Relaxed structures from a DFT study of these cases:
- dicarbonyl(cyclopentadienyl)cobalt adsorbed on a full inhibitor layer of butanethiol (bound by BuSH → C4H9S* + ½ H2; 5.7 per nm²) on bare Ru(0001)
- the reaction [C4H9S]* + CoCp(CO)2 → C5H5* + [C4H9S]Co(CO)2 (CoCp(CO)2 = dicarbonyl(cyclopentadienyl)cobalt) at a full inhibitor layer of butanethiol (bound by BuSH → C4H9S* + ½ H2; 5.7 per nm²) on bare Ru(0001)
- the reaction CoCp(CO)2 → Co(C5H5)(CO)* + CO* (CoCp(CO)2 = dicarbonyl(cyclopentadienyl)cobalt) at a full inhibitor layer of butanethiol (bound by BuSH → C4H9S* + ½ H2; 5.7 per nm²) on bare Ru(0001)
- the reaction CoCp(CO)2 → C7H4CoO2* + H* (by C-H scission; CoCp(CO)2 = dicarbonyl(cyclopentadienyl)cobalt) at a full inhibitor layer of butanethiol (bound by BuSH → C4H9S* + ½ H2; 5.7 per nm²) on bare Ru(0001)
- dicarbonyl(cyclopentadienyl)cobalt adsorbed on a full inhibitor layer of butanethiol (bound by BuSH → C4H9S* + ½ H2; 5.7 per nm²), less one molecule per cell, on bare Ru(0001)
- the reaction CoCp(CO)2 → C7H4CoO2* + H* (by C-H scission; CoCp(CO)2 = dicarbonyl(cyclopentadienyl)cobalt) at a full inhibitor layer of butanethiol (bound by BuSH → C4H9S* + ½ H2; 5.7 per nm²), less one molecule per cell, on bare Ru(0001)
- the reaction [C4H9S]* + CoCp(CO)2 → [C4H9S]Co(C5H5)(CO)* + CO (CoCp(CO)2 = dicarbonyl(cyclopentadienyl)cobalt) at a full inhibitor layer of butanethiol (bound by BuSH → C4H9S* + ½ H2; 5.7 per nm²), less one molecule per cell, on bare Ru(0001)
- the reaction CoCp(CO)2 → Co(C5H5)(CO)* + CO* (CoCp(CO)2 = dicarbonyl(cyclopentadienyl)cobalt) at a full inhibitor layer of butanethiol (bound by BuSH → C4H9S* + ½ H2; 5.7 per nm²), less one molecule per cell, on bare Ru(0001)

They can include metastable forms and reference structures, such as a clean host or a free molecule. Learned potentials proposed many of the starting structures, and made any amorphous part.

A slab (C43CoH86O2Ru100S9), relaxed in r2SCAN+rVV10 with the first 50 atoms held:
241
Lattice="13.485 0 0 -6.7425 11.6784 0 0 0 32.5" pbc="T T F"
Ru 0 1.557 6
Ru 2.697 1.557 6
Ru 5.394 1.557 6
Ru 8.091 1.557 6
Ru 10.788 1.557 6
Ru -1.349 3.893 6
Ru 1.348 3.893 6
Ru 4.045 3.893 6
Ru 6.742 3.893 6
Ru 9.439 3.893 6
Ru -2.697 6.229 6
Ru 0 6.229 6
Ru 2.697 6.229 6
Ru 5.394 6.229 6
Ru 8.091 6.229 6
Ru -4.046 8.564 6
Ru -1.349 8.564 6
Ru 1.348 8.564 6
Ru 4.045 8.564 6
Ru 6.742 8.564 6
Ru -5.394 10.9 6
Ru -2.697 10.9 6
Ru 0 10.9 6
Ru 2.697 10.9 6
Ru 5.394 10.9 6
Ru 1.348 0.779 8.126
Ru 4.045 0.779 8.126
Ru 6.742 0.779 8.126
Ru 9.439 0.779 8.126
Ru 12.136 0.779 8.126
Ru 0 3.114 8.126
Ru 2.697 3.114 8.126
Ru 5.394 3.114 8.126
Ru 8.091 3.114 8.126
Ru 10.788 3.114 8.126
Ru -1.349 5.45 8.126
Ru 1.348 5.45 8.126
Ru 4.045 5.45 8.126
Ru 6.742 5.45 8.126
Ru 9.439 5.45 8.126
Ru -2.697 7.786 8.126
Ru 0 7.786 8.126
Ru 2.697 7.786 8.126
Ru 5.394 7.786 8.126
Ru 8.091 7.786 8.126
Ru -4.046 10.121 8.126
Ru -1.349 10.121 8.126
Ru 1.348 10.121 8.126
Ru 4.045 10.121 8.126
Ru 6.742 10.121 8.126
Ru 5.388 1.556 10.237
Ru 8.087 1.551 10.24
Ru 10.783 1.559 10.24
Ru -1.358 3.894 10.248
Ru 6.735 3.9 10.244
Ru -2.701 6.234 10.232
Ru -0.009 6.222 10.231
Ru 8.09 6.23 10.243
Ru -4.051 8.569 10.24
Ru -1.347 8.557 10.242
Ru 1.355 8.555 10.247
Ru 4.052 8.565 10.236
Ru -2.708 10.903 10.238
Ru 0.003 10.905 10.244
Ru 2.702 10.9 10.232
Ru 0.009 1.554 10.259
Ru 2.69 1.569 10.251
Ru 1.357 3.883 10.25
Ru 4.041 3.893 10.255
Ru 9.445 3.895 10.252
Ru 2.697 6.23 10.258
Ru 5.4 6.241 10.253
Ru 6.736 8.571 10.27
Ru -5.392 10.903 10.265
Ru 5.398 10.9 10.258
Ru 1.353 0.784 12.344
Ru 4.054 0.774 12.292
Ru 6.77 0.774 12.315
Ru 9.434 0.769 12.295
Ru 12.128 0.781 12.316
Ru -0.006 3.137 12.318
Ru 5.397 3.096 12.312
Ru 10.776 3.112 12.32
Ru 8.072 3.151 12.296
Ru -1.337 5.438 12.304
Ru 4.047 5.423 12.314
Ru 9.411 5.435 12.324
Ru 1.333 5.478 12.295
Ru 6.753 5.465 12.282
Ru -2.68 7.747 12.309
Ru 0.006 7.793 12.315
Ru 2.702 7.771 12.323
Ru 8.088 7.775 12.319
Ru -4.019 10.121 12.326
Ru -1.34 10.117 12.297
Ru 1.342 10.131 12.31
Ru 4.043 10.115 12.315
Ru 2.686 3.147 12.354
Ru 5.426 7.771 12.352
Ru 6.748 10.175 12.351
S 5.362 1.503 14.049
S -4.026 8.491 14.021
S 4.019 8.571 14.027
S 0.011 9.32 14.032
S 10.657 1.564 14.072
S -0.163 4.61 14.122
S 3.594 4.299 14.295
S 8.513 4.393 14.26
S -5.871 11.325 14.323
H 6.231 4.628 15.103
H 7.082 6.183 15.115
H 2.066 6.003 15.203
H -0.068 1.655 15.292
H -2.207 4.244 15.308
C 7.18 5.117 15.343
H 8.661 1.384 15.376
H 3.506 1.749 15.489
C -0.034 0.616 15.625
C 9.711 1.244 15.647
C -1.198 4.485 15.645
C 2.852 5.362 15.61
H 12.427 0.242 15.681
C 4.486 1.295 15.659
H 4.345 0.216 15.772
H 9.885 0.181 15.837
C -4.522 8.217 15.772
H 7.891 8.424 15.781
C 3.834 8.867 15.843
C 0.151 9.123 15.847
H 3.702 5.99 15.9
H -1.616 6.567 15.884
H 9.123 7.148 15.942
H 3.191 9.748 15.916
H 5.741 9.819 15.916
H 1.017 8.476 16.007
H -0.515 11.122 16.124
H -0.798 3.64 16.212
H -0.746 8.58 16.154
H 3.299 8.006 16.251
H 1.214 10.934 16.273
H 5.752 8.153 16.447
C -1.146 5.76 16.459
C 5.181 9.086 16.502
H -3.932 10.128 16.535
C 0.258 10.47 16.533
H 9.876 3.145 16.606
H 1.419 4.069 16.558
H -0.1 6.052 16.61
H 5.241 3.011 16.682
H 1.719 0.832 16.848
C 5.211 1.925 16.827
C 10.121 2.102 16.822
C 2.382 4.537 16.794
C 7.589 4.879 16.788
H -2.722 8.871 16.76
C -3.799 9.072 16.791
H 6.254 1.586 16.857
H 8.627 5.204 16.927
C 0.694 0.457 16.95
H 11.203 2.053 16.962
H 3.086 3.716 16.968
H 7.58 3.802 16.997
H -5.957 11.068 17.187
H 6.723 6.679 17.549
H 5.667 5.286 17.676
H -2.913 5.545 17.674
C -1.828 5.591 17.817
C 6.709 5.611 17.791
H -0.057 2.244 17.885
H 1.67 6.261 17.878
H 8.335 1.709 17.961
C 5.056 9.545 17.956
C 0.112 10.374 18.049
H 4.388 10.414 18
C -0.002 1.171 18.106
C 4.519 1.584 18.143
C 9.421 1.671 18.11
H 3.453 1.825 18.056
C 2.278 5.368 18.071
H 12.449 0.818 18.18
H -1.545 4.624 18.248
C -4.351 8.792 18.188
H 8.046 8.935 18.167
H 4.571 0.502 18.302
H 9.661 0.622 18.326
H 3.279 5.736 18.328
H 1.158 8.489 18.325
H 6.027 9.907 18.306
H -0.88 9.975 18.286
H -4.195 7.734 18.429
H -1.681 7.685 18.364
H 2.179 9.918 18.485
H 0.146 11.383 18.475
H 3.592 8.066 18.598
C 1.185 9.516 18.697
C -1.475 6.703 18.795
H 5.264 7.623 18.929
C 4.563 8.459 18.903
H 0.687 4.24 19.02
H -0.412 6.673 19.048
H -3.877 10.726 19.034
H 9.585 3.594 19.089
H 4.996 3.4 19.217
C 1.699 4.588 19.242
C 7.175 5.41 19.227
C 5.112 2.319 19.334
C 9.813 2.545 19.293
C -3.746 9.67 19.273
C 0.687 0.956 19.446
H 1.734 1.267 19.409
H 6.18 2.108 19.436
H 8.185 5.807 19.363
H -2.676 9.484 19.385
H 10.885 2.469 19.494
H 2.309 3.707 19.462
H 7.199 4.351 19.491
H -2.044 6.621 19.725
H -6.079 11.579 19.728
H 1.076 9.483 19.782
H 6.521 5.916 19.942
H 4.455 8.844 19.918
H 0.196 1.52 20.241
H 9.281 2.258 20.203
H 1.651 5.193 20.151
H -4.217 9.485 20.242
H 4.631 2.028 20.271
O 4.556 11.589 20.697
H 2.557 7.674 21.123
C 3.727 11.081 21.315
O 7.337 0.678 21.578
C 1.357 11.537 21.847
C 2.475 8.218 22.051
Co 2.493 10.306 22.216
H 0.287 8.525 22.284
H 4.611 8.526 22.641
C 1.289 8.666 22.66
C 3.565 8.68 22.857
C 1.639 9.378 23.865
C 3.043 9.359 24.002
H 0.94 9.852 24.536
H 3.618 9.808 24.795

A slab (C43CoH86O2Ru100S9), relaxed in r2SCAN+rVV10 with the first 50 atoms held:
241
Lattice="13.485 0 0 -6.7425 11.6784 0 0 0 32.5" pbc="T T F"
Ru 0 1.557 6
Ru 2.697 1.557 6
Ru 5.394 1.557 6
Ru 8.091 1.557 6
Ru 10.788 1.557 6
Ru -1.349 3.893 6
Ru 1.348 3.893 6
Ru 4.045 3.893 6
Ru 6.742 3.893 6
Ru 9.439 3.893 6
Ru -2.697 6.229 6
Ru 0 6.229 6
Ru 2.697 6.229 6
Ru 5.394 6.229 6
Ru 8.091 6.229 6
Ru -4.046 8.564 6
Ru -1.349 8.564 6
Ru 1.348 8.564 6
Ru 4.045 8.564 6
Ru 6.742 8.564 6
Ru -5.394 10.9 6
Ru -2.697 10.9 6
Ru 0 10.9 6
Ru 2.697 10.9 6
Ru 5.394 10.9 6
Ru 1.348 0.779 8.126
Ru 4.045 0.779 8.126
Ru 6.742 0.779 8.126
Ru 9.439 0.779 8.126
Ru 12.136 0.779 8.126
Ru 0 3.114 8.126
Ru 2.697 3.114 8.126
Ru 5.394 3.114 8.126
Ru 8.091 3.114 8.126
Ru 10.788 3.114 8.126
Ru -1.349 5.45 8.126
Ru 1.348 5.45 8.126
Ru 4.045 5.45 8.126
Ru 6.742 5.45 8.126
Ru 9.439 5.45 8.126
Ru -2.697 7.786 8.126
Ru 0 7.786 8.126
Ru 2.697 7.786 8.126
Ru 5.394 7.786 8.126
Ru 8.091 7.786 8.126
Ru -4.046 10.121 8.126
Ru -1.349 10.121 8.126
Ru 1.348 10.121 8.126
Ru 4.045 10.121 8.126
Ru 6.742 10.121 8.126
Ru 2.692 1.569 10.244
Ru 5.389 1.556 10.237
Ru 8.086 1.553 10.244
Ru 10.782 1.559 10.243
Ru 1.355 3.883 10.248
Ru 6.736 3.899 10.245
Ru -2.701 6.233 10.234
Ru -0.01 6.222 10.233
Ru 8.091 6.229 10.241
Ru -4.05 8.569 10.24
Ru -1.346 8.558 10.244
Ru 4.052 8.565 10.236
Ru -2.707 10.901 10.236
Ru 0.003 10.905 10.247
Ru 2.7 10.899 10.234
Ru 0.007 1.556 10.257
Ru -1.36 3.893 10.251
Ru 4.042 3.893 10.252
Ru 9.446 3.895 10.255
Ru 2.697 6.231 10.257
Ru 5.4 6.243 10.251
Ru 1.354 8.554 10.25
Ru 6.737 8.574 10.274
Ru -5.392 10.902 10.261
Ru 5.398 10.902 10.257
Ru 1.36 0.783 12.325
Ru 4.056 0.777 12.287
Ru 6.767 0.774 12.318
Ru 9.438 0.769 12.294
Ru 12.129 0.78 12.318
Ru -0.009 3.137 12.316
Ru 2.685 3.149 12.348
Ru 5.395 3.094 12.31
Ru 10.773 3.101 12.329
Ru 8.075 3.155 12.303
Ru -1.338 5.435 12.308
Ru 4.047 5.423 12.309
Ru 9.41 5.43 12.329
Ru 1.335 5.477 12.29
Ru 6.749 5.467 12.277
Ru -2.677 7.745 12.31
Ru 0.005 7.794 12.319
Ru 2.705 7.772 12.325
Ru 5.428 7.773 12.349
Ru 8.09 7.774 12.314
Ru -4.022 10.121 12.326
Ru -1.338 10.114 12.3
Ru 1.345 10.129 12.315
Ru 4.044 10.114 12.312
Ru 6.748 10.178 12.35
S -4.03 8.489 14.017
S 4.024 8.581 14.033
S 0.004 9.316 14.047
S 5.347 1.508 14.056
S 10.631 1.548 14.107
S -0.188 4.589 14.135
S 3.559 4.321 14.294
S 8.501 4.41 14.285
S -5.798 11.379 14.33
H 6.977 6.215 14.934
H 6.174 4.635 14.969
H 2.019 6.053 15.132
C 7.091 5.169 15.238
H 8.542 1.442 15.281
H 0.575 1.872 15.275
H -2.246 4.12 15.255
H 3.458 1.788 15.454
H 12.661 0.843 15.58
C 0.268 0.875 15.601
C 9.563 1.245 15.616
C 4.42 1.304 15.642
C -1.256 4.387 15.624
C 2.815 5.439 15.561
H 4.248 0.228 15.739
C -4.575 8.192 15.746
H 7.83 8.361 15.72
H 9.673 0.172 15.795
H 3.66 6.089 15.807
C 3.768 8.978 15.818
H 2.854 9.579 15.826
H 5.12 10.617 15.759
H -1.742 6.452 15.872
H 9.099 7.129 15.914
C 0.034 9.053 15.867
H 0.896 8.409 16.06
H -0.874 8.489 16.092
H -0.843 3.543 16.185
H -0.711 11.011 16.206
H 3.577 8.036 16.335
H 5.846 9.132 16.331
C 4.94 9.745 16.395
H 1.023 10.888 16.372
C -1.276 5.649 16.456
H -4.035 10.118 16.512
H 9.822 3.131 16.58
H 1.409 4.174 16.569
C 0.082 10.376 16.605
H 5.231 2.989 16.665
C 7.355 5.056 16.731
H -0.247 5.969 16.663
C 5.142 1.909 16.825
C 9.938 2.071 16.825
C 2.361 4.672 16.787
H -2.839 8.867 16.827
C -3.915 9.066 16.79
H 1.918 0.585 16.947
H 6.163 1.518 16.88
C 0.824 0.531 16.971
H 3.081 3.876 17.011
H 7.447 4 17.01
H 8.316 5.522 16.979
H 10.993 1.918 17.073
H 6.088 6.734 17.192
H -6.162 11.169 17.218
H 5.31 5.176 17.376
H 10.393 5.351 17.574
C 6.251 5.711 17.555
H 8.021 1.896 17.785
H 0.595 2.488 17.822
C -2.019 5.44 17.773
H 1.594 6.435 17.753
C 4.695 10.179 17.84
H 3.753 10.736 17.886
H -0.804 1.459 18.027
C 9.076 1.747 18.043
H 3.355 1.902 18.019
C 2.225 5.576 18.009
C 0.291 1.463 18.057
C 4.41 1.63 18.134
H 7.855 9.001 18.073
C -0.078 10.249 18.119
H 5.47 10.889 18.135
H -1.718 4.481 18.213
H 3.212 5.991 18.249
C -4.553 8.807 18.153
H 4.426 0.552 18.334
H 9.173 0.687 18.303
H -1.997 7.534 18.347
H -1.065 9.834 18.349
H -4.457 7.741 18.395
H 0.949 8.362 18.462
H 1.996 9.777 18.523
H 3.912 8.285 18.594
H -0.064 11.256 18.551
C -1.758 6.556 18.772
C 4.673 9.029 18.84
C 1.002 9.406 18.78
H 5.639 8.518 18.86
H 9.297 3.669 19.016
H 0.645 4.497 19.03
C 6.569 5.731 19.044
H -4.001 10.71 19.026
H -0.701 6.57 19.053
C 9.435 2.609 19.246
H 4.897 3.472 19.153
C 1.658 4.859 19.225
H 7.428 6.374 19.249
C 5.001 2.395 19.309
C -3.966 9.648 19.275
H 6.067 2.179 19.427
H 6.814 4.73 19.406
C 0.755 1.101 19.461
H 1.842 1.139 19.549
H 10.482 2.467 19.528
H 2.27 3.992 19.49
H -2.923 9.39 19.473
H 5.727 6.102 19.634
H 0.444 0.087 19.728
H -2.35 6.433 19.683
H 0.911 9.427 19.868
H 4.466 9.389 19.851
H 8.818 2.366 20.112
H 1.615 5.516 20.098
H 0.341 1.784 20.206
H 4.502 2.145 20.247
H -4.522 9.515 20.207
H -0.734 7.859 20.911
O 7.34 0.444 21.133
C -0.17 11.397 21.593
O 3.214 0.352 21.836
C -0.931 8.276 21.884
C -2.626 11.337 22.008
H -3.144 8.173 22.053
Co -1.288 10.299 22.283
C -2.193 8.44 22.487
H 1.101 8.879 22.599
C 0.039 8.823 22.784
C -2.003 9.052 23.78
C -0.623 9.263 23.973
H -2.791 9.316 24.467
H -0.154 9.709 24.835

A slab (C43CoH86O2Ru100S9), relaxed in r2SCAN+rVV10 with the first 50 atoms held:
241
Lattice="13.485 0 0 -6.7425 11.6784 0 0 0 32.5" pbc="T T F"
Ru 0 1.557 6
Ru 2.697 1.557 6
Ru 5.394 1.557 6
Ru 8.091 1.557 6
Ru 10.788 1.557 6
Ru -1.349 3.893 6
Ru 1.348 3.893 6
Ru 4.045 3.893 6
Ru 6.742 3.893 6
Ru 9.439 3.893 6
Ru -2.697 6.229 6
Ru 0 6.229 6
Ru 2.697 6.229 6
Ru 5.394 6.229 6
Ru 8.091 6.229 6
Ru -4.046 8.564 6
Ru -1.349 8.564 6
Ru 1.348 8.564 6
Ru 4.045 8.564 6
Ru 6.742 8.564 6
Ru -5.394 10.9 6
Ru -2.697 10.9 6
Ru 0 10.9 6
Ru 2.697 10.9 6
Ru 5.394 10.9 6
Ru 1.348 0.779 8.126
Ru 4.045 0.779 8.126
Ru 6.742 0.779 8.126
Ru 9.439 0.779 8.126
Ru 12.136 0.779 8.126
Ru 0 3.114 8.126
Ru 2.697 3.114 8.126
Ru 5.394 3.114 8.126
Ru 8.091 3.114 8.126
Ru 10.788 3.114 8.126
Ru -1.349 5.45 8.126
Ru 1.348 5.45 8.126
Ru 4.045 5.45 8.126
Ru 6.742 5.45 8.126
Ru 9.439 5.45 8.126
Ru -2.697 7.786 8.126
Ru 0 7.786 8.126
Ru 2.697 7.786 8.126
Ru 5.394 7.786 8.126
Ru 8.091 7.786 8.126
Ru -4.046 10.121 8.126
Ru -1.349 10.121 8.126
Ru 1.348 10.121 8.126
Ru 4.045 10.121 8.126
Ru 6.742 10.121 8.126
Ru -0.003 1.548 10.239
Ru 5.385 1.543 10.242
Ru 2.697 1.555 10.241
Ru 10.785 1.563 10.231
Ru -1.354 3.884 10.223
Ru 4.04 3.893 10.245
Ru 6.725 3.888 10.243
Ru 0.004 6.222 10.233
Ru 2.686 6.215 10.248
Ru 5.397 6.246 10.247
Ru 8.099 6.213 10.235
Ru -2.713 6.258 10.245
Ru -4.035 8.571 10.227
Ru -1.348 8.565 10.233
Ru 4.05 8.556 10.233
Ru 6.73 8.555 10.247
Ru -0.012 10.889 10.237
Ru 2.7 10.898 10.226
Ru 5.392 10.913 10.234
Ru 8.085 1.556 10.251
Ru 1.356 3.906 10.254
Ru 9.445 3.892 10.257
Ru 1.344 8.551 10.265
Ru -5.375 10.887 10.255
Ru -2.688 10.865 10.253
Ru 3.981 0.745 12.322
Ru 1.336 0.773 12.316
Ru 6.746 0.789 12.294
Ru 9.457 0.796 12.302
Ru 12.173 0.77 12.316
Ru 2.744 3.035 12.318
Ru -0.001 3.113 12.298
Ru 5.408 3.121 12.331
Ru 8.09 3.11 12.299
Ru 10.764 3.106 12.326
Ru -1.36 5.413 12.255
Ru 6.723 5.442 12.297
Ru 9.469 5.425 12.315
Ru 4.03 5.48 12.314
Ru 0.095 7.72 12.333
Ru 2.702 7.822 12.324
Ru 8.08 7.751 12.308
Ru -4.035 10.096 12.319
Ru 1.376 10.139 12.3
Ru 4.036 10.122 12.275
Ru 6.741 10.143 12.305
Ru 5.436 7.788 12.363
Ru -2.746 7.762 12.477
Ru -1.344 10.122 12.488
Ru 1.398 5.431 12.593
C -1.277 8.428 13.665
S -0.238 4.603 14.014
S 0.112 11.035 14.042
S 6.708 3.996 14.113
C -3.696 6.951 14.065
S 0.031 0.058 14.151
S 10.247 1.835 14.226
S 3.723 8.87 14.152
S 3.691 2.031 14.254
S 2.93 5.204 14.333
S 6.999 8.298 14.275
Co -4.339 8.581 14.465
O 9.66 5.859 14.611
O -0.705 8.086 14.694
H -2.551 9.801 15.095
H 2.67 10.668 15.272
H 1.628 1.531 15.434
H 8.255 2.596 15.378
H 7.242 6.255 15.529
H 5.577 6.908 15.545
H 1.742 6.987 15.458
H 11.712 0.434 15.642
H -0.684 1.807 15.569
H 2.215 3.195 15.62
H 5.072 3.262 15.641
C 2.905 9.658 15.609
C 12.759 0.73 15.721
C 2.495 2.141 15.674
C 9.171 2.117 15.715
C 5.802 4.067 15.737
H 5.264 5.011 15.698
C 2.644 6.416 15.689
H 3.492 7.098 15.704
C 6.635 7.15 15.663
H -1.368 3.68 15.779
C -0.514 4.357 15.79
H 1.984 9.113 15.812
C -3.225 9.454 15.878
C -0.017 10.845 15.865
H -4.716 11.094 15.853
H 8.929 1.101 16.041
H -0.274 9.791 15.997
H -1.98 11.654 16.004
H 0.356 3.809 16.16
H -1.815 5.958 16.305
H 0.982 11.022 16.258
H 6.034 1.117 16.398
H -0.122 6.388 16.43
H 4.799 10.136 16.412
C -4.225 10.325 16.428
C 5.718 0.074 16.514
H 9.791 3.965 16.64
C -0.836 5.583 16.613
H 10.949 2.655 16.787
C 9.884 2.888 16.826
H 6.572 8.931 16.83
C 3.875 9.681 16.773
H -2.009 7.866 16.868
C 6.928 7.904 16.941
C 3.135 1.8 17.011
H 4.184 2.097 16.995
H 7.069 2.923 16.993
C 6.631 3.919 16.994
H 7.462 4.634 17.014
H 1.736 4.938 16.957
C 2.558 5.651 16.994
C -2.798 8.593 16.953
C -0.145 0.329 17.059
H 0.923 0.524 17.115
H 3.138 0.72 17.143
H 3.467 5.054 17.104
H 8.009 7.976 17.068
H 4.145 8.665 17.067
H 6.481 10.934 17.225
H 2.963 11.419 17.608
C -4.401 10 17.762
H -0.631 2.176 18.048
H 5.266 7.021 17.978
C 3.369 10.473 17.979
C -1.158 11.379 17.997
H 11.559 1.012 18.053
C -0.844 5.178 18.084
H 1.433 7.09 18.118
H 3.155 7.347 18.134
C -3.518 8.928 18.082
H -1.01 10.301 18.106
C 12.638 1.109 18.171
H 1.391 2.334 18.181
C 2.477 2.441 18.233
C 9.384 2.528 18.229
H 2.671 3.512 18.237
C 5.76 4.081 18.246
H -1.495 4.311 18.192
H 5.185 5.001 18.151
C 2.393 6.57 18.194
C 6.308 7.293 18.185
H 8.304 2.617 18.269
H 5.023 3.278 18.272
H 1.457 9.465 18.315
H -2.181 11.552 18.327
H 9.591 1.472 18.419
H 0.157 4.835 18.363
H 6.828 6.366 18.419
H -5.12 10.434 18.443
H 7.578 0.358 18.545
H 4.227 10.739 18.6
H -2.343 6.542 18.833
C 6.547 0.465 18.884
H 6.307 1.528 18.864
H -0.708 7.176 18.938
C 2.338 9.797 18.872
C -1.307 6.268 19.037
H -3.432 8.465 19.058
H 9.861 4.423 19.187
H 5.797 9.135 19.194
C 9.972 3.35 19.366
C 6.353 8.215 19.393
H 2.766 8.931 19.376
C 2.989 1.843 19.539
H 11.034 3.144 19.512
C 2.51 5.885 19.55
C 13.036 0.663 19.57
H 2.813 0.766 19.579
C 6.512 4.113 19.574
H 7.342 4.822 19.556
H 7.38 8.496 19.636
H 1.997 10.486 19.645
H 0.623 0.773 19.735
H 4.066 1.993 19.65
H 1.747 5.117 19.691
H 3.485 5.404 19.666
H 6.048 11.29 19.736
H 6.927 3.142 19.842
H 6.499 0.13 19.923
H -1.243 5.933 20.075
H 12.518 1.248 20.333
H 9.464 3.117 20.304
H 5.911 7.741 20.273
H 2.503 2.301 20.403
H 5.839 4.412 20.382
H 2.398 6.609 20.36
